Relaxed point defects in KNiVO4 (R-3)

Each is one defect in a periodic cell, named by the atoms that it adds and removes. Nearby atoms may have rearranged, and its site needn't be the most stable one. Unless it was free, the lattice is the bulk crystal's, which may come from another functional.

One O vacancy (K14Ni14O55V14), relaxed in r2SCAN+U:
97
Lattice="-2.5145 -7.2587 9.5296 -7.5434 -1.4517 -9.5296 -5.029 -14.5174 -9.5296" pbc="T T T"
O -12.578 -18.862 -12.887
O -10.064 -14.528 -12.887
K -10.061 -11.604 -12.912
V -12.575 -18.876 -11.201
V -10.054 -14.518 -11.201
V -7.541 -10.164 -11.196
O -11.775 -17.435 -10.655
O -11.701 -14.546 -10.655
O -9.255 -13.081 -10.655
O -9.189 -10.186 -10.655
O -9.214 -7.22 -10.655
O -14.28 -21.779 -10.622
O -9.214 -15.928 -10.647
O -6.687 -14.542 -10.622
O -6.699 -11.571 -10.638
Ni -10.06 -17.424 -9.519
Ni -7.546 -13.056 -9.491
Ni -7.55 -4.363 -9.491
Ni -7.55 -15.978 -9.409
Ni -10.058 -11.613 -9.443
Ni -7.544 -7.259 -9.443
O -13.364 -20.298 -8.286
O -10.926 -18.846 -8.305
O -8.403 -17.476 -8.293
O -10.865 -15.963 -8.303
O -8.428 -14.49 -8.286
O -10.904 -13.105 -8.305
O -8.357 -11.581 -8.299
O -5.904 -10.116 -8.293
O -8.393 -8.739 -8.302
O -5.829 -7.246 -8.305
O -8.422 -5.802 -8.299
O -5.901 -13.05 -8.249
V -5.029 -14.517 -7.929
V -12.568 -18.856 -7.752
V -10.074 -14.522 -7.752
V -7.55 -10.147 -7.75
O -12.558 -18.851 -6.067
O -10.084 -14.516 -6.067
O -7.561 -10.148 -6.066
O -5.018 -5.83 -6.067
K -12.457 -21.699 -6.044
K -10.052 -17.417 -6.03
K -7.668 -13.004 -6.044
K -5.029 -8.718 -6.03
K -7.534 -4.494 -6.044
K -7.551 -18.897 -3.367
K -10.065 -14.525 -3.382
O -7.531 -13.066 -3.357
K -7.561 -10.144 -3.367
K -5.019 -5.809 -3.382
K -2.49 -1.446 -3.367
O -10.052 -17.431 -3.349
K -5.029 -14.517 -3.344
O -5.041 -8.71 -3.349
O -2.509 -4.345 -3.349
V -7.545 -13.062 -1.671
V -5.032 -8.711 -1.667
V -2.514 -4.352 -1.667
O -6.673 -17.446 -1.117
O -9.256 -15.981 -1.125
O -6.697 -14.474 -1.126
O -9.189 -13.089 -1.125
O -6.743 -11.629 -1.117
O -9.207 -10.134 -1.092
O -4.183 -10.124 -1.125
O -6.671 -8.738 -1.108
O -4.227 -7.273 -1.125
O -6.701 -5.769 -1.125
O -4.162 -4.381 -1.125
O -1.717 -2.92 -1.108
Ni -7.545 -15.966 0.011
Ni -5.025 -11.614 0.011
Ni -7.534 -7.261 0.038
Ni -2.514 -7.259 0.01
Ni -7.548 -18.863 0.12
Ni -5.029 -14.517 0.091
Ni -7.533 -10.163 0.12
Ni -5.028 -5.807 0.087
O -5.877 -15.999 1.227
O -5.888 -13.042 1.227
O -8.382 -11.668 1.243
O -5.809 -10.153 1.237
O -3.372 -8.686 1.228
O -5.851 -7.296 1.231
O -3.322 -5.803 1.228
O -8.351 -8.689 1.281
O -0.835 -1.489 1.281
V -7.531 -13.077 1.778
V -5.012 -8.712 1.78
V -2.524 -4.369 1.78
K -5.035 -11.61 3.5
O -5.008 -8.702 3.464
K -2.514 -7.259 3.517
O -2.518 -4.377 3.464
O -2.514 -7.259 6.233
V -2.514 -7.259 7.921
